Relaxed crystal structures

MgMoO4 (I41/a), relaxed in HSE06:
{"group": "I4_1/a", "origin": 2, "cell": {"a": 4.903, "c": 10.972}, "sites": [["Mg", "4a", 0, 0.25, 0.125], ["Mo", "4b", 0, 0.25, 0.625], ["O", "16f", 0.1801, -0.0029, 0.7071]]}
